Relaxed structures: Pca21 Bi2MoO6(120) on 4H SiC(11-20)

1 cell of Bi2MoO6(120) on 2 of SiC(11-20), with [001] along [1-100]; the film is strained by +3.0% and −2.7% in the plane and +0.3% along its normal. The learned potential PET-MAD placed the film on the substrate, for up to three pairs of terminations. DFT then relaxed up to 6 Å on each side of the interface, with the rest of the substrate held and the rest of the film rigid, and the same atoms of each slab alone.

The interface (32 Bi, 96 C, 16 Mo, 96 O and 96 Si atoms), relaxed in r2SCAN+rVV10:
336
Lattice="5.3243 0 0 0 20.1256 0 0 0 51.2" pbc="T T F"
C 2.645 1.851 6.569
C 2.679 6.88 6.573
C 2.645 11.914 6.569
C 2.679 16.943 6.573
C 0.902 4.351 6.65
C 4.418 9.383 6.652
C 0.902 14.413 6.65
C 4.418 19.446 6.652
Si 2.85 0.123 6.811
Si 1.081 2.62 6.838
Si 2.468 5.153 6.814
Si 4.242 7.652 6.84
Si 2.85 10.186 6.811
Si 1.081 12.683 6.838
Si 2.468 15.216 6.814
Si 4.242 17.715 6.84
C 5.302 1.866 8.107
Si 3.545 2.509 8.06
C 3.55 4.388 8.104
Si 5.302 5.022 8.085
C 0.02 6.898 8.107
Si 1.777 7.544 8.06
C 1.769 9.423 8.104
Si 0.018 10.053 8.088
C 5.302 11.929 8.107
Si 3.545 12.572 8.06
C 3.55 14.45 8.104
Si 5.302 15.085 8.085
C 0.02 16.961 8.107
Si 1.777 17.607 8.06
C 1.769 19.485 8.104
Si 0.018 20.116 8.088
C 2.665 1.886 9.645
C 2.658 6.919 9.644
C 2.665 11.949 9.645
C 2.658 16.982 9.644
Si 0.885 2.518 9.675
C 0.871 4.41 9.657
Si 2.649 5.029 9.671
Si 4.438 7.549 9.676
C 4.45 9.441 9.66
Si 2.672 10.06 9.672
Si 0.885 12.581 9.675
C 0.871 14.473 9.657
Si 2.649 15.092 9.671
Si 4.438 17.612 9.676
C 4.45 19.504 9.66
Si 2.672 20.123 9.672
C 5.322 1.882 11.196
Si 3.547 2.513 11.189
C 3.547 4.406 11.193
Si 5.322 5.027 11.195
C 0.002 6.913 11.196
Si 1.776 7.545 11.189
C 1.777 9.437 11.193
Si 0.002 10.059 11.195
C 5.322 11.945 11.196
Si 3.547 12.576 11.189
C 3.547 14.469 11.193
Si 5.322 15.09 11.195
C 0.002 16.976 11.196
Si 1.776 17.608 11.189
C 1.777 19.5 11.193
Si 0.002 20.122 11.195
Si 2.662 -0.001 12.73
C 2.662 1.884 12.73
Si 0.887 2.515 12.73
C 0.887 4.407 12.73
Si 2.662 5.03 12.73
C 2.662 6.916 12.73
Si 4.437 7.546 12.73
C 4.437 9.438 12.73
Si 2.662 10.062 12.73
C 2.662 11.947 12.73
Si 0.887 12.578 12.73
C 0.887 14.47 12.73
Si 2.662 15.093 12.73
C 2.662 16.979 12.73
Si 4.437 17.609 12.73
C 4.437 19.501 12.73
Si 0 -0.001 14.267
C 0 1.884 14.267
Si 3.549 2.515 14.267
C 3.549 4.407 14.267
Si 0 5.03 14.267
C 0 6.916 14.267
Si 1.775 7.546 14.267
C 1.775 9.438 14.267
Si 0 10.062 14.267
C 0 11.947 14.267
Si 3.549 12.578 14.267
C 3.549 14.47 14.267
Si 0 15.093 14.267
C 0 16.979 14.267
Si 1.775 17.609 14.267
C 1.775 19.501 14.267
Si 2.662 -0.001 15.804
C 2.662 1.884 15.804
Si 0.887 2.515 15.804
C 0.887 4.407 15.804
Si 2.662 5.03 15.804
C 2.662 6.916 15.804
Si 4.437 7.546 15.804
C 4.437 9.438 15.804
Si 2.662 10.062 15.804
C 2.662 11.947 15.804
Si 0.887 12.578 15.804
C 0.887 14.47 15.804
Si 2.662 15.093 15.804
C 2.662 16.979 15.804
Si 4.437 17.609 15.804
C 4.437 19.501 15.804
Si 0 -0.001 17.341
C 0 1.884 17.341
Si 3.549 2.515 17.341
C 3.549 4.407 17.341
Si 0 5.03 17.341
C 0 6.916 17.341
Si 1.775 7.546 17.341
C 1.775 9.438 17.341
Si 0 10.062 17.341
C 0 11.947 17.341
Si 3.549 12.578 17.341
C 3.549 14.47 17.341
Si 0 15.093 17.341
C 0 16.979 17.341
Si 1.775 17.609 17.341
C 1.775 19.501 17.341
C 2.657 1.877 18.874
Si 0.883 2.511 18.884
C 0.883 4.402 18.869
Si 2.653 5.027 18.87
C 2.652 6.914 18.853
Si 4.42 7.547 18.857
C 4.432 9.442 18.886
Si 2.657 10.066 18.891
C 2.66 11.948 18.885
Si 0.884 12.585 18.889
C 0.885 14.473 18.897
Si 2.665 15.093 18.892
C 2.671 16.979 18.882
Si 4.449 17.602 18.893
C 4.447 19.496 18.875
Si 2.672 20.115 18.877
C 0 1.881 20.426
Si 3.547 2.51 20.393
C 3.533 4.396 20.403
Si 5.306 5.025 20.394
C 5.302 6.911 20.363
Si 1.748 7.538 20.37
C 1.776 9.437 20.443
Si 0.006 10.079 20.413
C 0.013 11.961 20.438
Si 3.555 12.582 20.416
C 3.539 14.47 20.434
C 0.021 16.974 20.431
Si 1.8 17.606 20.434
C 1.801 19.501 20.413
Si 0.024 20.118 20.408
Si 0.001 15.09 20.46
C 0.855 4.393 21.928
Si 2.623 5.017 21.942
C 2.638 6.89 21.857
Si 4.393 7.524 21.916
C 4.455 19.487 21.937
C 2.625 1.877 21.956
Si 0.857 2.514 22.015
C 4.428 9.413 21.984
Si 2.671 10.039 22.019
C 2.652 11.916 21.985
Si 0.898 12.591 22.037
C 0.89 14.478 22.038
Si 2.662 15.088 22.021
C 2.706 16.972 21.973
Si 4.478 17.605 22.011
Si 2.7 20.118 21.981
Si 3.691 2.601 23.246
C 5.318 6.844 23.289
Si 1.681 7.464 23.337
Si 0.167 10.157 23.302
Si 3.755 12.673 23.264
Si 0.122 0.044 23.379
Si 5.223 5.061 23.424
Si 1.762 17.671 23.434
C 1.789 19.469 23.408
C 5.273 1.855 23.528
C 3.505 4.379 23.485
C 1.756 9.322 23.537
C 0.019 11.899 23.525
C 3.595 14.405 23.463
C 0.081 16.973 23.487
Si 5.25 15.149 23.563
O 2.464 6.833 24.626
O 0.848 4.53 24.685
O 2.576 17.13 24.872
O 0.67 14.725 25.065
Mo 2.431 5.004 25.496
Bi 4.508 19.107 25.78
Bi 2.357 8.983 25.862
Mo 1.632 16.008 25.986
O 3.442 0.842 26.154
O 2.787 3.435 26.202
O 4.231 5.64 26.156
O 3.782 10.851 26.226
O 0.286 8.06 26.336
O 1.145 10.688 26.421
O 0.712 0.388 26.482
Bi 5 2.312 26.498
Bi 2.366 12.411 26.542
O 1.627 5.817 26.888
O 0.6 17.001 26.938
O 2.58 15.104 27.111
Mo 5.04 6.659 27.399
Bi 4.956 10.483 27.997
Bi 2.269 0.465 28.058
O 3.63 7.502 28.097
O 3.675 12.409 28.436
O 1.12 2.245 28.524
O 3.792 2.213 28.483
O 1.008 12.393 28.466
O 3.579 17.379 28.475
O 5.238 5.345 28.71
O 0.906 7.75 28.785
O 5.274 19.545 28.9
Bi 2.288 4.113 29.044
O 2.676 9.84 29.011
Bi 5.015 14.151 29.045
Mo 4.723 18.011 29.608
Mo 2.337 8.11 29.729
O 0.402 16.51 30.016
Bi 2.272 11.857 30.219
Bi 4.895 1.906 30.3
O 2.739 6.391 30.314
O 2.789 0.775 30.606
O 0.167 10.966 30.684
O 1.147 13.924 30.669
O 3.745 3.77 30.77
O 4.201 8.512 30.773
O 1.058 3.878 30.856
O 3.793 13.924 30.854
O 3.647 18.339 30.971
Bi 4.921 5.636 31.116
Bi 2.33 15.715 31.124
O 1.524 8.729 31.167
O 0.935 18.941 31.3
Mo 4.98 9.641 31.889
Mo 2.319 19.782 32.008
O 3.598 10.478 32.604
O 4.189 0.553 32.74
Bi 2.265 3.662 32.783
Bi 4.999 13.713 32.767
O 3.719 5.415 33.044
O 1.143 15.49 33.045
O 1.537 0.783 33.129
O 1.069 5.476 33.138
O 3.798 15.533 33.129
O 0.934 10.939 33.197
O 2.817 18.469 33.236
O 0.052 8.465 33.273
O 2.811 12.904 33.479
O 0.047 2.877 33.585
Bi 2.257 7.351 33.585
Bi 4.99 17.378 33.569
Mo 4.98 1.172 34.205
Mo 2.318 11.277 34.245
Bi 4.925 5.112 34.861
O 2.708 9.566 34.864
Bi 2.334 15.202 34.879
O 0.148 19.666 34.972
O 2.711 3.992 35.174
O 0.152 14.105 35.206
O 3.601 1.504 35.263
O 3.729 6.98 35.315
O 4.198 11.671 35.316
O 1.145 17.046 35.323
O 1.058 7.038 35.402
O 3.793 17.083 35.4
Bi 4.921 8.796 35.662
O 1.524 11.888 35.713
Bi 2.33 18.874 35.67
O 0.935 1.975 35.846
Mo 4.98 12.801 36.435
Mo 2.319 2.816 36.554
O 3.598 13.637 37.15
O 4.189 3.713 37.286
Bi 2.265 6.822 37.329
Bi 4.999 16.873 37.313
O 3.719 8.574 37.59
O 1.143 18.649 37.591
O 1.537 3.943 37.675
O 1.069 8.636 37.684
O 0.934 14.098 37.743
O 3.798 18.692 37.675
O 2.817 1.503 37.782
O 0.052 11.624 37.819
Bi 4.956 0.619 38.135
Bi 2.328 10.479 38.127
O 0.102 6.025 38.213
O 2.933 15.948 38.381
Mo 4.943 4.348 38.761
Mo 2.27 14.311 38.86
O 2.702 12.6 39.281
O 5.31 2.558 39.351
Bi 2.378 18.434 39.393
Bi 5.052 8.366 39.458
O 3.467 4.744 39.613
O 2.136 7.007 39.823
O 1.083 10.146 39.925
O 3.736 10.138 39.907
O 0.178 17.128 39.852
O 1.156 0.137 39.959
O 3.801 0.113 39.956
Bi 2.339 2.163 40.325
Bi 4.897 12.057 40.254
O 1.298 14.597 40.388
O 0.734 4.62 40.62
O 3.888 14.529 40.562
Mo 4.739 16.085 41.129
Mo 2.25 5.86 41.232
Bi 5.128 0.186 41.702
O 3.404 17.062 41.658
O 3.909 6.718 41.846
Bi 2.206 10.233 41.883
O 3.894 1.888 41.981
O 2.944 4.301 42.041
O 3.569 12.079 41.97
O 1.102 1.877 42.062
O 0.992 12.111 42.058
Bi 2.308 13.751 42.239
Bi 5.047 3.671 42.408
O 1.228 6.571 42.4
O 0.163 9.185 42.391
O 0.321 15.771 42.576
Mo 4.562 7.859 43.215
O 3.106 8.661 43.722
O 5.199 7.139 44.621

The strained slab of Pca21 Bi2MoO6(120) alone (32 Bi, 16 Mo and 96 O atoms), relaxed in r2SCAN+rVV10:
144
Lattice="5.3243 0 0 0 20.1256 0 0 0 34.56" pbc="T T F"
O 2.568 5.141 6.848
O 0.406 3.863 7.909
Mo 1.878 4.682 8.326
O 3.887 6.057 8.987
O 3.04 16.671 8.981
Bi 2.295 8.816 9.174
O 2.763 3.454 9.323
Bi 4.918 18.881 9.258
O 0.869 0.416 9.547
O 3.622 0.406 9.521
O 1.235 6.029 9.506
O 3.675 10.567 9.489
O 1.142 10.68 9.472
Bi 4.839 2.275 9.732
O 0.222 8.358 9.741
Bi 2.446 12.32 9.816
O 0.754 15.447 9.882
Mo 4.85 6.617 10.282
Mo 2.062 16.471 10.387
O 1.195 18.071 10.809
O 3.344 7.751 10.932
Bi 5.044 10.266 11.125
O 3.904 18.017 11.123
Bi 2.193 0.392 11.276
O 4.746 5.305 11.51
O 1.006 2.305 11.633
O 3.757 12.317 11.57
O 1.104 12.359 11.559
O 3.682 2.301 11.667
O 2.817 15.498 11.721
O 0.74 7.506 12.021
Bi 2.346 4.087 12.067
O 2.402 9.818 12.059
Bi 4.978 14.125 12.126
O 5.315 19.961 12.265
Mo 4.865 18.257 12.658
Mo 2.217 8.067 12.775
O 0.31 16.659 13.039
O 2.816 6.404 13.335
Bi 4.945 1.982 13.448
Bi 2.246 11.856 13.365
O 2.722 0.805 13.758
O 3.683 3.821 13.842
O 4.14 8.573 13.805
O 0.15 10.976 13.808
O 1.092 13.914 13.839
O 3.554 18.352 13.812
O 1.019 3.863 13.942
O 3.755 13.908 13.939
Bi 4.882 5.62 14.202
Bi 2.292 15.699 14.21
O 1.485 8.713 14.252
O 0.896 18.925 14.386
Mo 4.942 9.625 14.975
Mo 2.281 19.766 15.094
O 3.559 10.462 15.69
O 4.15 0.538 15.826
Bi 2.226 3.647 15.868
Bi 4.96 13.697 15.852
O 3.68 5.399 16.129
O 1.104 15.474 16.131
O 1.498 0.767 16.215
O 1.03 5.461 16.223
O 3.759 15.517 16.215
O 0.895 10.923 16.282
O 2.778 18.453 16.322
O 0.014 8.449 16.359
O 2.772 12.888 16.565
O 0.008 2.861 16.671
Bi 2.218 7.335 16.671
Bi 4.951 17.363 16.655
Mo 4.942 1.156 17.291
Mo 2.28 11.262 17.33
Bi 4.886 5.097 17.946
O 2.669 9.55 17.95
Bi 2.296 15.187 17.965
O 0.11 19.651 18.058
O 3.562 1.488 18.349
O 2.672 3.977 18.26
O 0.113 14.089 18.291
O 3.691 6.964 18.401
O 4.16 11.655 18.402
O 1.107 17.031 18.409
O 1.019 7.022 18.488
O 3.755 17.068 18.485
Bi 4.882 8.78 18.748
O 1.485 11.873 18.799
Bi 2.292 18.859 18.756
O 0.896 1.959 18.932
Mo 4.942 12.785 19.52
Mo 2.281 2.8 19.64
O 3.559 13.621 20.236
O 4.15 3.697 20.372
Bi 2.226 6.806 20.414
Bi 4.96 16.857 20.398
O 3.68 8.559 20.675
O 1.104 18.634 20.677
O 1.498 3.927 20.761
O 1.03 8.62 20.769
O 0.895 14.083 20.828
O 3.759 18.676 20.761
O 2.778 1.487 20.867
O 0.014 11.609 20.905
Bi 4.917 0.604 21.221
Bi 2.289 10.463 21.213
O 0.064 6.01 21.299
O 2.895 15.932 21.466
Mo 4.904 4.333 21.847
Mo 2.232 14.296 21.946
O 5.271 2.542 22.436
O 2.663 12.584 22.366
Bi 5.013 8.35 22.543
Bi 2.339 18.418 22.479
O 3.429 4.728 22.698
O 2.098 6.991 22.908
O 0.139 17.113 22.938
O 1.118 0.121 23.044
O 3.762 0.097 23.041
O 1.044 10.131 23.011
O 3.697 10.122 22.993
Bi 4.859 12.041 23.34
Bi 2.3 2.148 23.411
O 1.26 14.581 23.473
O 3.849 14.514 23.648
O 0.695 4.604 23.705
Mo 4.7 16.069 24.214
Mo 2.211 5.845 24.318
O 3.365 17.046 24.744
Bi 5.089 0.171 24.787
O 3.87 6.702 24.932
Bi 2.167 10.217 24.968
O 1.063 1.861 25.148
O 3.856 1.872 25.066
O 2.906 4.285 25.127
O 0.953 12.095 25.144
O 3.531 12.063 25.056
Bi 2.269 13.735 25.325
Bi 5.009 3.655 25.493
O 1.19 6.556 25.485
O 0.124 9.169 25.477
O 0.282 15.755 25.661
Mo 4.523 7.843 26.301
O 3.067 8.645 26.808
O 5.16 7.123 27.707

The interface (32 Bi, 96 C, 16 Mo, 96 O and 96 Si atoms), relaxed in r2SCAN+rVV10:
336
Lattice="5.3243 0 0 0 20.1256 0 0 0 51.2" pbc="T T F"
C 2.645 1.851 6.615
C 2.679 6.88 6.619
C 2.645 11.914 6.615
C 2.679 16.943 6.619
C 0.902 4.351 6.697
C 4.418 9.383 6.698
C 0.902 14.413 6.697
C 4.418 19.446 6.698
Si 2.85 0.123 6.857
Si 1.081 2.62 6.884
Si 2.468 5.153 6.86
Si 4.242 7.652 6.886
Si 2.85 10.186 6.857
Si 1.081 12.683 6.884
Si 2.468 15.216 6.86
Si 4.242 17.715 6.886
Si 3.545 2.509 8.106
Si 5.302 5.022 8.132
Si 1.777 7.544 8.107
Si 0.018 10.053 8.134
Si 3.545 12.572 8.106
Si 5.302 15.085 8.132
Si 1.777 17.607 8.107
Si 0.018 20.116 8.134
C 5.302 1.866 8.153
C 3.55 4.388 8.151
C 0.02 6.898 8.153
C 1.769 9.423 8.15
C 5.302 11.929 8.153
C 3.55 14.45 8.151
C 0.02 16.961 8.153
C 1.769 19.485 8.15
C 2.665 1.886 9.691
Si 0.885 2.518 9.721
C 0.871 4.41 9.703
Si 2.649 5.029 9.717
C 2.658 6.919 9.69
Si 4.438 7.549 9.722
C 4.45 9.441 9.706
Si 2.672 10.06 9.718
C 2.665 11.949 9.691
Si 0.885 12.581 9.721
C 0.871 14.473 9.703
Si 2.649 15.092 9.717
C 2.658 16.982 9.69
Si 4.438 17.612 9.722
C 4.45 19.504 9.706
Si 2.672 20.123 9.718
C 5.322 1.882 11.242
Si 3.547 2.513 11.235
C 3.547 4.406 11.239
Si 5.322 5.027 11.241
C 0.002 6.913 11.242
Si 1.776 7.545 11.235
C 1.777 9.437 11.239
Si 0.002 10.059 11.242
C 5.322 11.945 11.242
Si 3.547 12.576 11.235
C 3.547 14.469 11.239
Si 5.322 15.09 11.241
C 0.002 16.976 11.242
Si 1.776 17.608 11.235
C 1.777 19.5 11.239
Si 0.002 20.122 11.242
Si 2.662 -0.001 12.776
C 2.662 1.884 12.776
Si 0.887 2.515 12.776
C 0.887 4.407 12.776
Si 2.662 5.03 12.776
C 2.662 6.916 12.776
Si 4.437 7.546 12.776
C 4.437 9.438 12.776
Si 2.662 10.062 12.776
C 2.662 11.947 12.776
Si 0.887 12.578 12.776
C 0.887 14.47 12.776
Si 2.662 15.093 12.776
C 2.662 16.979 12.776
Si 4.437 17.609 12.776
C 4.437 19.501 12.776
Si 0 -0.001 14.313
C 0 1.884 14.313
Si 3.549 2.515 14.313
C 3.549 4.407 14.313
Si 0 5.03 14.313
C 0 6.916 14.313
Si 1.775 7.546 14.313
C 1.775 9.438 14.313
Si 0 10.062 14.313
C 0 11.947 14.313
Si 3.549 12.578 14.313
C 3.549 14.47 14.313
Si 0 15.093 14.313
C 0 16.979 14.313
Si 1.775 17.609 14.313
C 1.775 19.501 14.313
Si 2.662 -0.001 15.85
C 2.662 1.884 15.85
Si 0.887 2.515 15.85
C 0.887 4.407 15.85
Si 2.662 5.03 15.85
C 2.662 6.916 15.85
Si 4.437 7.546 15.85
C 4.437 9.438 15.85
Si 2.662 10.062 15.85
C 2.662 11.947 15.85
Si 0.887 12.578 15.85
C 0.887 14.47 15.85
Si 2.662 15.093 15.85
C 2.662 16.979 15.85
Si 4.437 17.609 15.85
C 4.437 19.501 15.85
Si 0 -0.001 17.387
C 0 1.884 17.387
Si 3.549 2.515 17.387
C 3.549 4.407 17.387
Si 0 5.03 17.387
C 0 6.916 17.387
Si 1.775 7.546 17.387
C 1.775 9.438 17.387
Si 0 10.062 17.387
C 0 11.947 17.387
Si 3.549 12.578 17.387
C 3.549 14.47 17.387
Si 0 15.093 17.387
C 0 16.979 17.387
Si 1.775 17.609 17.387
C 1.775 19.501 17.387
C 2.663 1.872 18.915
Si 0.894 2.521 18.914
C 0.888 4.404 18.918
Si 2.66 5.037 18.921
C 2.658 6.92 18.905
Si 4.431 7.544 18.916
C 4.437 9.442 18.929
Si 2.661 10.061 18.94
C 2.662 11.949 18.932
Si 0.885 12.579 18.936
C 0.885 14.471 18.939
Si 2.663 15.091 18.939
C 2.663 16.979 18.947
Si 4.444 17.591 18.94
C 4.434 19.488 18.917
Si 2.663 20.113 18.917
Si 3.565 2.525 20.419
C 5.307 6.922 20.425
Si 1.758 7.537 20.437
Si 0.01 20.121 20.416
C 0.014 1.876 20.453
C 3.545 4.402 20.452
Si 5.32 5.041 20.453
C 1.781 9.441 20.491
Si 0.009 10.075 20.46
C 0.016 11.965 20.484
Si 3.556 12.583 20.465
C 3.533 14.479 20.489
Si 5.317 15.092 20.483
C 0 16.975 20.482
Si 1.783 17.581 20.516
C 1.774 19.486 20.458
C 2.65 6.903 21.934
C 2.685 1.869 21.973
Si 0.915 2.532 21.994
C 0.875 4.395 21.992
Si 2.647 5.034 22.011
Si 4.417 7.519 22.009
C 4.437 9.419 22.018
C 2.661 11.921 22.036
C 4.409 19.452 21.96
Si 2.666 20.105 21.974
Si 2.682 10.037 22.066
Si 0.903 12.577 22.085
C 0.894 14.466 22.076
Si 2.654 15.101 22.081
C 2.677 16.986 22.105
Si 4.457 17.568 22.078
Si 0.108 0.044 23.247
Si 3.742 2.647 23.297
Si 0.167 10.14 23.35
Si 3.781 12.668 23.3
C 5.287 6.912 23.433
Si 1.652 7.476 23.404
Si 5.164 15.261 23.41
C 0.02 1.807 23.534
C 3.552 4.405 23.545
Si 5.255 5.136 23.491
C 3.599 14.399 23.514
C 1.763 19.504 23.535
C 1.774 9.342 23.586
C 0.034 11.895 23.579
C 0.043 17.013 23.559
Si 1.752 17.614 23.673
O 2.417 6.834 24.716
O 0.872 4.558 24.755
Bi 2.268 1.159 25.026
O 2.386 17.187 25.166
Mo 2.426 5.096 25.605
Bi 2.355 9.151 25.915
O 2.724 3.46 26.305
O 4.227 5.679 26.268
O 3.738 11.039 26.321
O 0.454 15.525 26.386
O 0.312 8.123 26.463
O 1.138 10.834 26.491
O 0.997 0.721 26.57
O 3.68 0.733 26.56
Bi 2.33 12.614 26.715
Mo 1.81 16.49 26.84
Bi 4.954 2.452 26.936
O 1.626 5.855 27.009
Mo 5.022 6.744 27.505
O 2.758 15.291 27.756
O 1.212 17.727 27.922
Bi 4.94 10.63 28.077
O 3.598 7.564 28.171
O 3.878 17.723 28.269
Bi 2.293 0.452 28.412
O 3.664 12.531 28.545
O 0.99 12.499 28.565
O 1.081 2.337 28.748
O 3.748 2.317 28.73
O 5.22 5.407 28.815
O 0.87 7.813 28.915
O 2.659 9.902 29.081
Bi 4.966 14.331 29.123
Bi 2.276 4.264 29.195
O 0.008 19.926 29.151
Mo 4.832 18.228 29.6
Mo 2.309 8.223 29.827
Bi 2.24 12.032 30.346
O 0.243 16.627 30.258
O 2.731 6.484 30.408
Bi 4.935 2.016 30.524
O 2.733 0.963 30.766
O 0.151 11.072 30.79
O 1.138 14.026 30.786
O 3.576 18.538 30.831
O 3.726 3.902 30.92
O 4.176 8.619 30.88
O 1.038 3.986 30.961
O 3.774 14.032 30.958
Bi 4.901 5.744 31.221
Bi 2.311 15.822 31.229
O 1.504 8.836 31.271
O 0.915 19.049 31.404
Mo 4.961 9.749 31.993
Mo 2.3 19.889 32.112
O 3.579 10.585 32.708
O 4.169 0.661 32.844
Bi 2.245 3.77 32.887
Bi 4.979 13.821 32.871
O 3.699 5.522 33.148
O 1.123 15.597 33.149
O 1.517 0.891 33.234
O 1.05 5.584 33.242
O 3.778 15.64 33.233
O 0.914 11.047 33.301
O 2.797 18.577 33.34
O 0.033 8.573 33.378
O 2.791 13.011 33.584
O 0.027 2.984 33.689
Bi 2.237 7.459 33.689
Bi 4.97 17.486 33.674
Mo 4.961 1.28 34.31
Mo 2.299 11.385 34.349
Bi 4.905 5.22 34.965
O 2.688 9.674 34.968
Bi 2.315 15.31 34.984
O 0.129 19.774 35.076
O 2.691 4.1 35.278
O 0.132 14.213 35.31
O 3.581 1.611 35.367
O 3.709 7.087 35.419
O 4.179 11.778 35.421
O 1.126 17.154 35.428
O 1.038 7.145 35.507
O 3.774 17.191 35.504
Bi 4.901 8.903 35.767
O 1.504 11.996 35.817
Bi 2.311 18.982 35.775
O 0.915 2.083 35.95
Mo 4.961 12.908 36.539
Mo 2.3 2.923 36.658
O 3.579 13.745 37.254
O 4.169 3.821 37.39
Bi 2.245 6.93 37.433
Bi 4.979 16.98 37.417
O 3.699 8.682 37.694
O 1.123 18.757 37.695
O 1.517 4.05 37.78
O 1.05 8.744 37.788
O 0.914 14.206 37.847
O 3.778 18.799 37.779
O 2.797 1.611 37.886
O 0.033 11.732 37.923
Bi 4.952 0.535 38.241
Bi 2.217 10.695 38.211
O 0.113 6.144 38.374
O 2.786 16.197 38.393
Mo 4.937 4.419 38.86
Mo 2.241 14.504 39.023
O 2.66 12.69 39.45
O 0.061 2.763 39.524
Bi 4.957 8.412 39.459
Bi 2.295 18.365 39.546
O 3.525 4.812 39.825
O 2.376 7.196 39.916
O 3.665 10.249 39.877
O 0.175 17.383 39.941
O 0.994 10.287 40.039
O 1.107 0.238 40.094
O 3.777 0.31 40.118
O 4.036 14.682 40.229
Bi 2.369 2.172 40.334
Bi 4.808 12.107 40.257
O 1.315 14.954 40.39
O 0.857 4.884 40.849
Mo 4.689 16.156 41.1
Mo 2.253 6.076 41.347
O 3.254 17.084 41.49
Bi 5.102 0.402 41.841
O 3.959 7.39 41.95
Bi 2.327 9.927 41.852
O 3.916 2.207 42.081
O 1.161 2.029 42.163
O 4.074 11.243 42.219
O 3.189 4.893 42.366
O 1.289 6.997 42.456
Bi 5.174 3.828 42.619
O 1.45 11.727 42.629
O 0.086 15.847 42.606
Mo 4.649 7.835 43.574
O 0.572 9.284 43.601
Bi 5.262 11.281 43.906
O 3.37 8.793 44.254
O 4.886 6.479 44.581

The strained slab of Pca21 Bi2MoO6(120) alone (32 Bi, 16 Mo and 96 O atoms), relaxed in r2SCAN+rVV10:
144
Lattice="5.3243 0 0 0 20.1256 0 0 0 33.6" pbc="T T F"
O 2.178 6.248 6.498
O 0.765 3.941 7.122
Bi 2.576 1.584 7.238
O 3.258 3.541 7.664
Mo 2.033 5.026 7.665
O 4.123 1.071 8.453
O 3.96 5.82 8.629
O 2.759 16.954 8.58
O 1.426 1.493 8.938
Bi 2.285 9.038 9.019
O 1.071 10.812 8.999
O 3.68 10.832 9.038
O 1.333 5.646 9.225
Bi 5.008 2.823 9.291
O 0.212 8.14 9.3
Bi 2.398 12.5 9.347
O 0.58 15.708 9.653
Mo 4.82 6.551 9.963
Mo 2.013 16.632 10.07
O 3.376 7.331 10.731
Bi 5.031 10.631 10.76
O 3.957 17.803 10.833
Bi 2.164 0.599 10.898
O 1.367 18.093 10.954
O 3.647 2.382 11.132
O 1.094 12.422 11.101
O 3.724 12.485 11.116
O 4.968 5.195 11.197
O 2.339 9.548 11.177
O 2.808 15.374 11.217
O 1.006 2.409 11.319
Bi 4.918 14.482 11.635
Bi 2.283 4.228 11.723
O 0.712 7.441 11.663
O 5.314 20.092 11.695
Mo 4.91 18.308 12.164
Mo 2.18 8.038 12.374
O 0.122 16.585 12.82
Bi 4.869 2 12.962
Bi 2.267 12.204 12.977
O 2.717 6.432 13.09
O 2.627 0.944 13.213
O 4.097 8.72 13.318
O 3.674 3.911 13.42
O 0.154 11.092 13.351
O 1.117 13.999 13.415
O 3.621 18.644 13.36
O 1.009 3.985 13.477
O 3.744 14.031 13.474
Bi 4.872 5.743 13.737
Bi 2.281 15.822 13.745
O 1.475 8.836 13.787
O 0.886 19.048 13.921
Mo 4.931 9.748 14.509
Mo 2.27 19.889 14.629
O 3.549 10.585 15.225
O 4.14 0.66 15.36
Bi 2.216 3.769 15.403
Bi 4.95 13.82 15.387
O 1.488 0.89 15.75
O 3.67 5.522 15.664
O 1.094 15.597 15.665
O 3.749 15.639 15.749
O 1.02 5.583 15.758
O 0.885 11.046 15.817
O 0.003 8.572 15.894
O 2.768 18.576 15.856
O 2.762 13.011 16.1
O 5.322 2.984 16.205
Bi 2.208 7.458 16.206
Bi 4.941 17.485 16.19
Mo 4.931 1.279 16.826
Mo 2.269 11.384 16.865
Bi 4.876 5.22 17.481
O 2.659 9.673 17.485
Bi 2.285 15.309 17.5
O 0.099 19.773 17.592
O 2.662 4.099 17.795
O 0.103 14.212 17.826
O 3.552 1.611 17.884
O 3.68 7.087 17.935
O 4.149 11.778 17.937
O 1.096 17.153 17.944
O 1.009 7.145 18.023
O 3.744 17.19 18.02
Bi 4.872 8.903 18.283
O 1.475 11.995 18.333
Bi 2.281 18.981 18.291
O 0.886 2.082 18.467
Mo 4.931 12.908 19.055
Mo 2.27 2.923 19.174
O 3.549 13.744 19.771
O 4.14 3.82 19.906
Bi 2.216 6.929 19.949
Bi 4.95 16.98 19.933
O 3.67 8.681 20.21
O 1.094 18.756 20.211
O 1.488 4.05 20.296
O 1.02 8.743 20.304
O 3.749 18.799 20.295
O 2.768 1.61 20.402
O 0.003 11.732 20.44
O 0.885 14.206 20.363
Bi 2.188 10.694 20.727
Bi 4.923 0.535 20.757
O 0.083 6.143 20.89
O 2.757 16.196 20.909
Mo 4.908 4.418 21.376
Mo 2.211 14.504 21.539
O 0.032 2.762 22.04
Bi 4.928 8.411 21.975
O 2.63 12.689 21.966
Bi 2.266 18.365 22.062
O 3.495 4.812 22.341
O 2.346 7.195 22.432
O 3.635 10.249 22.393
O 0.145 17.382 22.458
O 1.078 0.237 22.611
O 3.748 0.309 22.634
O 0.964 10.287 22.555
O 4.007 14.681 22.745
Bi 4.778 12.107 22.773
Bi 2.339 2.171 22.851
O 1.286 14.953 22.907
O 0.827 4.884 23.365
Mo 4.659 16.156 23.616
Mo 2.223 6.076 23.863
O 3.224 17.084 24.006
Bi 5.073 0.402 24.357
Bi 2.298 9.926 24.368
O 3.93 7.39 24.466
O 3.886 2.206 24.598
O 1.131 2.028 24.679
O 4.045 11.242 24.736
O 3.16 4.892 24.882
O 1.26 6.996 24.972
Bi 5.144 3.828 25.135
O 1.421 11.726 25.145
O 0.057 15.847 25.122
Mo 4.62 7.834 26.09
O 0.542 9.284 26.117
Bi 5.233 11.28 26.422
O 3.34 8.792 26.77
O 4.857 6.479 27.097
